Relaxed structures: C2/c SrGeO3(10-1) on F-43m BeS(100)

1 cell of SrGeO3(10-1) on 8 of BeS(100), with [010] along [01-1]; the film is strained by +2.2% and −4.8% in the plane and +1.5% along its normal. The learned potential PET-MAD placed the film on the substrate, for up to three pairs of terminations. DFT then relaxed up to 6 Å on each side of the interface, with the rest of the substrate held and the rest of the film rigid, and the same atoms of each slab alone.

The interface (64 Be, 24 Ge, 72 O, 64 S and 24 Sr atoms), relaxed in r2SCAN+rVV10:
248
Lattice="0 6.8798 0 -13.7595 0 0 0 0 53.76" pbc="T T F"
Be -6.879 0.002 7.258
Be 0 0.002 7.258
Be -10.319 3.442 7.258
Be -3.439 3.442 7.258
S -10.319 1.583 7.424
S -3.439 1.583 7.424
S -6.882 1.859 7.422
S -0.003 1.859 7.422
S -6.879 5.022 7.424
S 0 5.022 7.424
S -10.322 5.299 7.422
S -3.442 5.299 7.422
Be -12.041 1.719 8.675
Be -8.599 1.717 8.676
Be -5.161 1.719 8.675
Be -1.719 1.717 8.676
Be -12.039 5.156 8.676
Be -8.601 5.159 8.675
Be -5.159 5.156 8.676
Be -1.721 5.159 8.675
S -12.034 3.439 9.9
S -8.605 3.438 9.9
S -5.154 3.439 9.9
S -1.726 3.438 9.9
S -12.045 6.878 9.9
S -8.594 6.878 9.9
S -5.165 6.878 9.9
S -1.714 6.878 9.9
Be -10.319 0 11.109
Be -6.88 0 11.118
Be -3.439 0 11.109
Be 0 0 11.118
Be -10.32 3.44 11.118
Be -6.879 3.44 11.109
Be -3.44 3.44 11.118
Be 0 3.44 11.109
S -10.32 1.72 12.313
S -6.88 1.72 12.313
S -3.44 1.72 12.313
S 0 1.72 12.313
S -10.32 5.16 12.313
S -6.88 5.16 12.313
S -3.44 5.16 12.313
S 0 5.16 12.313
Be -12.04 1.72 13.529
Be -8.6 1.72 13.529
Be -5.16 1.72 13.529
Be -1.72 1.72 13.529
Be -12.04 5.16 13.529
Be -8.6 5.16 13.529
Be -5.16 5.16 13.529
Be -1.72 5.16 13.529
S -12.04 0 14.745
S -8.6 0 14.745
S -5.16 0 14.745
S -1.72 0 14.745
S -12.04 3.44 14.745
S -8.6 3.44 14.745
S -5.16 3.44 14.745
S -1.72 3.44 14.745
Be -10.32 0 15.961
Be -6.88 0 15.961
Be -3.44 0 15.961
Be 0 0 15.961
Be -10.32 3.44 15.961
Be -6.88 3.44 15.961
Be -3.44 3.44 15.961
Be 0 3.44 15.961
S -10.32 1.72 17.178
S -6.88 1.72 17.178
S -3.44 1.72 17.178
S 0 1.72 17.178
S -10.32 5.16 17.178
S -6.88 5.16 17.178
S -3.44 5.16 17.178
S 0 5.16 17.178
Be -12.04 1.72 18.394
Be -8.6 1.72 18.394
Be -5.16 1.72 18.394
Be -1.72 1.72 18.394
Be -12.04 5.16 18.394
Be -8.6 5.16 18.394
Be -5.16 5.16 18.394
Be -1.72 5.16 18.394
S -12.04 0 19.61
S -8.6 0 19.61
S -5.16 0 19.61
S -1.72 0 19.61
S -12.04 3.44 19.61
S -8.6 3.44 19.61
S -5.16 3.44 19.61
S -1.72 3.44 19.61
Be -6.884 0.006 20.846
Be -10.314 3.441 20.814
Be -6.879 3.447 20.843
Be -3.437 3.441 20.829
Be -0.005 3.436 20.825
Be -10.308 6.875 20.791
Be -3.439 6.876 20.811
Be -0.008 6.872 20.823
S -6.887 1.736 22.041
S -0.012 1.714 22.003
S -10.292 5.183 22.045
S -6.883 5.163 22.027
S -0.013 5.151 21.997
S -10.293 1.674 22.083
S -3.436 1.684 22.097
S -3.433 5.178 22.067
Be -12.091 5.138 23.225
Be -12.129 1.701 23.266
Be -5.257 1.734 23.347
Be -1.651 5.142 23.326
Be -8.524 5.152 23.345
Be -5.214 5.155 23.306
Be -1.608 1.733 23.359
Be -8.473 1.775 23.411
Be -10.306 0.074 23.711
Be -3.418 0.077 23.776
S -11.937 3.415 24.365
S -5.134 3.447 24.488
S -1.764 3.439 24.524
S -12.094 6.838 24.472
S -5.198 6.875 24.526
S -1.643 6.866 24.543
S -8.556 0.007 24.551
S -8.65 3.485 24.599
Be -13.69 3.763 25.225
Be -6.87 3.966 25.378
O -6.644 4.912 26.513
O -13.487 4.361 26.59
Sr -11.013 5.029 26.934
Sr -4.141 4.602 27.175
O -6.886 0.77 27.532
O -0.292 1.763 27.749
Ge -7.36 5.964 27.679
Ge -0.503 3.512 27.874
O -9.012 5.841 28.135
O -11.846 6.826 28.125
O -4.899 2.657 28.164
O -2.148 3.744 28.289
Ge -6.292 1.893 28.794
Ge -13.203 0.655 28.877
Sr -2.886 1.373 29.03
Sr -9.841 1.22 29.056
O -6.465 5.341 29.104
O -13.354 4.15 29.247
O -7.692 2.514 29.589
O -3.742 5.833 29.601
O -10.591 3.663 29.653
O -0.762 0.029 29.793
O -12.31 1.6 30.143
O -5.501 0.984 30.152
Ge -5.325 6.086 30.248
Ge -12.158 3.382 30.312
Sr -8.482 4.617 30.562
Sr -1.661 4.837 30.634
O -9.274 0.257 31.177
O -2.392 2.287 31.175
O -12.914 3.642 31.83
O -6.067 5.726 31.758
Sr -0.101 1.247 32.266
Sr -7.004 1.29 32.267
Ge -3.291 2.597 32.605
Ge -10.163 6.797 32.609
O -3.208 4.384 32.747
O -10.083 5.01 32.735
O -7.893 3.429 32.919
O -1.033 6.033 32.934
O -11.772 0.222 33.122
O -4.884 2.223 33.116
O -9.149 0.626 33.917
O -2.27 1.905 33.915
Ge -9.149 4.028 33.915
Sr -12.592 4.707 33.917
Sr -5.711 4.704 33.916
Ge -2.272 5.38 33.919
O -6.535 0.305 34.717
O -13.405 2.309 34.709
O -10.388 3.378 34.902
O -3.527 5.982 34.915
O -1.337 4.398 35.098
O -8.216 5.027 35.086
Ge -1.255 2.611 35.223
Ge -8.129 6.814 35.229
Sr -4.417 1.242 35.563
Sr -11.32 1.284 35.568
O -5.287 3.706 36.117
O -12.174 5.753 36.1
O -9.006 0.217 36.682
O -2.131 2.26 36.663
Sr -9.861 4.686 37.214
Sr -3.005 4.73 37.215
Ge -6.164 3.357 37.557
Ge -13.051 6.037 37.553
O -12.969 0.944 37.695
O -6.085 1.57 37.683
O -10.794 2.593 37.882
O -3.895 6.869 37.867
O -7.773 3.662 38.07
O -0.886 5.663 38.064
Ge -5.151 0.588 38.863
Sr -8.593 1.267 38.865
Sr -1.713 1.265 38.864
Ge -12.033 1.94 38.867
O -5.151 4.066 38.865
O -12.031 5.345 38.863
O -2.537 3.745 39.665
O -9.407 5.749 39.657
O -6.389 6.818 39.85
O -13.288 2.542 39.863
O -11.098 0.958 40.046
O -4.217 1.587 40.035
Ge -4.13 3.374 40.177
Ge -11.016 6.051 40.171
Sr -7.321 4.724 40.516
Sr -0.418 4.682 40.511
O -1.312 0.272 41.03
O -8.187 2.245 41.036
O -5.026 3.677 41.612
O -11.903 5.726 41.606
Sr -5.867 1.204 42.196
Sr -12.75 1.32 42.197
Ge -9.001 2.593 42.508
Ge -2.122 6.806 42.504
O -8.892 4.369 42.591
O -2.007 5.031 42.591
O -13.639 3.397 42.902
O -6.768 6.008 42.892
O -3.719 0.219 43.108
O -10.599 2.301 43.111
O -1.04 0.646 43.729
O -7.918 1.878 43.733
Sr -4.612 4.628 43.734
Sr -11.492 4.776 43.734
Ge -1.119 4.106 43.867
Ge -8.002 5.3 43.862
O -2.498 3.511 44.692
O -9.38 5.896 44.687
O -12.232 0.35 44.779
O -5.354 2.178 44.778
O -6.952 4.314 44.912
O -0.07 5.095 44.915
Ge -7.001 2.536 45.193
Ge -0.12 6.874 45.191
Sr -9.967 1.144 45.347
Sr -3.088 1.382 45.342
O -1.105 0.53 46.45
O -7.986 2.004 46.453

The strained slab of C2/c SrGeO3(10-1) alone (24 Ge, 72 O and 24 Sr atoms), relaxed in r2SCAN+rVV10:
120
Lattice="0 6.8798 0 -13.7595 0 0 0 0 33.6" pbc="T T F"
O -13.157 3.942 6.743
O -6.278 5.419 6.743
Sr -4.283 4.577 7.845
Sr -11.162 4.788 7.843
Ge -0.383 3.407 8.003
Ge -7.262 5.958 8.002
O -7.293 0.86 8.268
O -0.414 1.625 8.274
O -2.029 3.758 8.435
O -8.908 5.609 8.434
O -11.765 0.023 8.523
O -4.886 2.463 8.527
Ge -13.146 0.635 9.337
Ge -6.269 1.85 9.335
Sr -9.656 1.17 9.453
Sr -2.775 1.315 9.453
O -13.228 4.061 9.467
O -6.346 5.307 9.467
O -10.547 3.641 10.086
O -3.667 5.729 10.089
O -7.521 2.542 10.301
O -0.632 6.82 10.307
O -5.384 0.914 10.606
O -12.255 1.573 10.605
Ge -12.147 3.349 10.691
Ge -5.267 6.019 10.694
Sr -8.397 4.631 10.994
Sr -1.522 4.733 10.998
O -9.242 0.218 11.583
O -2.359 2.264 11.579
O -12.97 3.692 12.161
O -6.086 5.67 12.164
Sr -0.071 1.219 12.675
Sr -6.974 1.263 12.676
Ge -3.261 2.569 13.015
Ge -10.133 6.769 13.019
O -10.053 4.983 13.144
O -3.178 4.356 13.157
O -7.863 3.401 13.329
O -1.003 6.005 13.344
O -11.742 0.194 13.531
O -4.854 2.195 13.526
O -9.119 0.598 14.327
O -2.24 1.878 14.325
Ge -9.119 4 14.325
Sr -12.562 4.679 14.326
Sr -5.681 4.677 14.326
Ge -2.242 5.353 14.329
O -6.505 0.278 15.127
O -13.376 2.281 15.118
O -10.358 3.35 15.311
O -3.497 5.954 15.325
O -1.307 4.37 15.508
O -8.186 4.999 15.496
Ge -1.225 2.584 15.633
Ge -8.099 6.786 15.639
Sr -4.387 1.214 15.972
Sr -11.29 1.256 15.977
O -5.257 3.679 16.527
O -12.144 5.725 16.51
O -8.976 0.189 17.092
O -2.101 2.232 17.072
Sr -9.831 4.659 17.624
Sr -2.975 4.702 17.625
Ge -6.134 3.329 17.967
Ge -13.022 6.009 17.963
O -12.939 0.917 18.105
O -6.055 1.543 18.092
O -10.764 2.565 18.292
O -3.865 6.841 18.277
O -7.743 3.634 18.48
O -0.856 5.635 18.474
Ge -5.121 0.56 19.273
Sr -8.563 1.239 19.274
Sr -1.683 1.237 19.274
Ge -12.003 1.913 19.277
O -5.121 4.038 19.275
O -12.001 5.317 19.273
O -2.507 3.718 20.075
O -9.377 5.721 20.066
O -13.258 2.514 20.273
O -6.359 6.79 20.259
O -4.187 1.559 20.444
O -11.068 0.93 20.456
Ge -4.1 3.346 20.587
Ge -10.986 6.024 20.581
Sr -7.291 4.696 20.925
Sr -0.388 4.654 20.92
O -1.282 0.245 21.439
O -8.158 2.217 21.445
O -4.996 3.649 22.022
O -11.873 5.698 22.016
Sr -5.838 1.176 22.605
Sr -12.72 1.293 22.606
Ge -8.971 2.565 22.917
Ge -2.092 6.778 22.914
O -8.862 4.341 23
O -1.977 5.003 23
O -13.609 3.369 23.312
O -6.738 5.98 23.302
O -3.689 0.191 23.518
O -10.569 2.273 23.521
O -1.01 0.618 24.139
O -7.889 1.85 24.143
Sr -4.582 4.6 24.144
Sr -11.462 4.748 24.144
Ge -1.089 4.078 24.277
Ge -7.972 5.272 24.272
O -2.468 3.484 25.102
O -9.351 5.869 25.096
O -12.202 0.323 25.189
O -5.324 2.15 25.188
O -6.922 4.287 25.321
O -0.04 5.067 25.325
Ge -6.971 2.508 25.602
Ge -0.09 6.847 25.601
Sr -9.938 1.116 25.757
Sr -3.058 1.355 25.751
O -1.075 0.502 26.86
O -7.956 1.977 26.863

The interface (64 Be, 24 Ge, 72 O, 64 S and 24 Sr atoms), relaxed in r2SCAN+rVV10:
248
Lattice="0 6.8798 0 -13.7595 0 0 0 0 53.76" pbc="T T F"
S -10.322 1.724 6.569
S -3.443 1.724 6.569
S -6.883 5.164 6.569
S -0.003 5.164 6.569
Be -11.614 1.718 7.993
Be -9.034 1.718 7.994
Be -4.734 1.718 7.993
Be -2.154 1.718 7.994
Be -12.473 5.158 7.994
Be -8.174 5.158 7.993
Be -5.594 5.158 7.994
Be -1.294 5.158 7.993
S -12.04 3.438 9.086
S -8.604 3.438 9.087
S -5.16 3.438 9.086
S -1.725 3.438 9.087
S -12.044 6.878 9.087
S -8.6 6.878 9.086
S -5.164 6.878 9.087
S -1.72 6.878 9.086
Be -6.882 0.022 10.312
Be -0.003 0.022 10.312
Be -6.882 3.415 10.308
Be -0.002 3.415 10.308
Be -10.322 3.462 10.312
Be -3.442 3.462 10.312
Be -10.322 6.855 10.308
Be -3.442 6.855 10.308
S -10.319 1.717 11.505
S -6.879 1.721 11.528
S -3.44 1.717 11.505
S 0 1.721 11.528
S -10.319 5.16 11.528
S -6.879 5.157 11.505
S -3.44 5.16 11.528
S 0 5.157 11.505
Be -12.04 1.72 12.725
Be -8.6 1.72 12.725
Be -5.16 1.72 12.725
Be -1.72 1.72 12.725
Be -12.04 5.16 12.725
Be -8.6 5.16 12.725
Be -5.16 5.16 12.725
Be -1.72 5.16 12.725
S -12.04 0 13.941
S -8.6 0 13.941
S -5.16 0 13.941
S -1.72 0 13.941
S -12.04 3.44 13.941
S -8.6 3.44 13.941
S -5.16 3.44 13.941
S -1.72 3.44 13.941
Be -10.32 0 15.158
Be -6.88 0 15.158
Be -3.44 0 15.158
Be 0 0 15.158
Be -10.32 3.44 15.158
Be -6.88 3.44 15.158
Be -3.44 3.44 15.158
Be 0 3.44 15.158
S -10.32 1.72 16.374
S -6.88 1.72 16.374
S -3.44 1.72 16.374
S 0 1.72 16.374
S -10.32 5.16 16.374
S -6.88 5.16 16.374
S -3.44 5.16 16.374
S 0 5.16 16.374
Be -12.04 1.72 17.59
Be -8.6 1.72 17.59
Be -5.16 1.72 17.59
Be -1.72 1.72 17.59
Be -12.04 5.16 17.59
Be -8.6 5.16 17.59
Be -5.16 5.16 17.59
Be -1.72 5.16 17.59
S -12.04 0 18.806
S -8.6 0 18.806
S -5.16 0 18.806
S -1.72 0 18.806
S -12.04 3.44 18.806
S -8.6 3.44 18.806
S -5.16 3.44 18.806
S -1.72 3.44 18.806
Be -10.32 0 20.022
Be -6.88 0 20.022
Be -3.44 0 20.022
Be 0 0 20.022
Be -10.32 3.44 20.022
Be -6.88 3.44 20.022
Be -3.44 3.44 20.022
Be 0 3.44 20.022
S -10.303 1.73 21.221
S -6.906 1.723 21.235
S -3.423 1.709 21.219
S -0.023 1.717 21.235
S -6.9 5.136 21.232
S -10.291 5.152 21.249
S -3.41 5.167 21.245
S -0.017 5.183 21.232
Be -12.023 1.69 22.397
Be -5.145 1.751 22.391
Be -5.175 5.054 22.402
Be -12.055 5.264 22.409
Be -8.627 1.743 22.479
Be -1.746 1.692 22.475
Be -8.566 5.116 22.503
Be -1.687 5.204 22.498
S -12.069 3.481 23.547
S -5.191 6.838 23.531
S -12.106 0.058 23.625
S -5.23 3.383 23.619
S -8.6 0 23.671
S -1.724 3.439 23.66
S -1.75 0.058 23.872
S -8.633 3.375 23.877
Be -3.545 3.749 24.585
Be -10.424 6.57 24.6
Be -6.828 0.345 24.664
Be -13.722 3.085 24.657
Be -10.442 3.913 24.671
Be -3.564 6.414 24.653
Be -7.613 2.974 25.847
Be -0.723 0.416 25.856
S -3.67 5.037 26.052
S -10.546 5.291 26.073
S -6.594 1.321 26.296
S -13.522 2.111 26.296
O -7.907 3.952 26.963
O -0.985 6.282 26.95
Sr -12.731 4.874 28.056
Sr -5.835 5.252 28.075
Ge -8.916 3.615 28.367
Ge -2.027 6.55 28.351
O -2.003 1.426 28.627
O -8.879 1.858 28.627
O -10.533 3.955 28.852
O -3.637 6.196 28.863
O -6.498 0.181 29.291
O -13.373 3.087 29.334
O -7.955 4.464 29.611
O -1.062 5.681 29.581
Ge -7.919 0.942 29.826
Sr -4.479 1.61 29.809
Sr -11.355 1.65 29.807
Ge -1.044 2.324 29.84
O -5.33 4.049 30.359
O -12.204 6.104 30.351
O -9.221 0.33 30.77
O -2.354 2.93 30.776
Ge -0.06 6.302 30.945
O -0.264 1.185 30.996
O -7.113 2.062 30.988
Ge -6.942 3.83 30.958
Sr -10.118 5.088 31.334
Sr -3.227 5.057 31.331
O -4.076 0.615 31.935
O -10.951 2.643 31.932
O -7.805 4.254 32.381
O -0.912 5.85 32.366
Sr -8.691 1.608 33.007
Sr -1.835 1.652 33.008
Ge -11.881 2.958 33.346
Ge -4.994 0.278 33.35
O -11.798 4.745 33.488
O -4.914 5.372 33.476
O -2.724 3.79 33.66
O -9.623 6.394 33.675
O -6.603 0.583 33.863
O -13.475 2.584 33.857
O -3.98 0.987 34.658
O -10.86 2.267 34.656
Ge -3.98 4.389 34.656
Sr -7.423 5.068 34.658
Sr -0.542 5.066 34.657
Ge -10.862 5.742 34.66
O -8.236 2.67 35.45
O -1.366 0.667 35.458
O -5.219 3.739 35.643
O -12.117 6.343 35.656
O -9.927 4.759 35.839
O -3.047 5.388 35.828
Ge -2.96 0.295 35.97
Ge -9.845 2.973 35.964
Sr -13.007 1.603 36.304
Sr -6.151 1.645 36.309
O -7.005 6.114 36.842
O -0.118 4.068 36.858
O -3.837 0.578 37.423
O -10.721 2.621 37.404
Sr -4.692 5.048 37.955
Sr -11.595 5.091 37.956
Ge -0.995 3.718 38.299
Ge -7.882 6.398 38.294
O -7.8 1.306 38.436
O -0.915 1.932 38.424
O -12.485 0.35 38.609
O -5.625 2.954 38.623
O -2.604 4.023 38.811
O -9.476 6.024 38.805
Ge -13.741 0.949 39.604
Sr -10.303 1.626 39.605
Sr -3.424 1.628 39.606
Ge -6.864 2.302 39.608
O -13.741 4.427 39.606
O -6.862 5.706 39.604
O -11.127 4.107 40.406
O -4.238 6.11 40.398
O -1.22 0.299 40.591
O -8.119 2.903 40.604
O -5.928 1.319 40.787
O -12.808 1.948 40.776
Ge -12.72 3.735 40.918
Ge -5.846 6.413 40.912
Sr -9.009 5.043 41.252
Sr -2.152 5.085 41.257
O -9.902 0.634 41.771
O -3.018 2.606 41.777
O -6.734 6.087 42.347
O -13.617 4.038 42.353
Sr -0.698 1.565 42.937
Sr -7.58 1.682 42.938
Ge -10.712 0.287 43.245
Ge -3.832 2.954 43.249
O -3.723 4.73 43.332
O -10.597 5.392 43.332
O -8.47 3.758 43.643
O -1.598 6.369 43.633
O -12.31 0.58 43.849
O -5.43 2.662 43.852
O -9.63 1.007 44.47
O -2.749 2.239 44.474
Sr -13.202 4.989 44.475
Sr -6.323 5.137 44.475
Ge -9.709 4.467 44.608
Ge -2.833 5.661 44.603
O -11.088 3.873 45.434
O -4.211 6.258 45.428
O -7.063 0.712 45.52
O -0.185 2.539 45.519
O -1.782 4.675 45.653
O -8.66 5.456 45.657
Ge -8.711 0.356 45.932
Ge -1.832 2.897 45.934
Sr -4.798 1.505 46.088
Sr -11.678 1.744 46.083
O -9.696 0.891 47.191
O -2.817 2.366 47.194
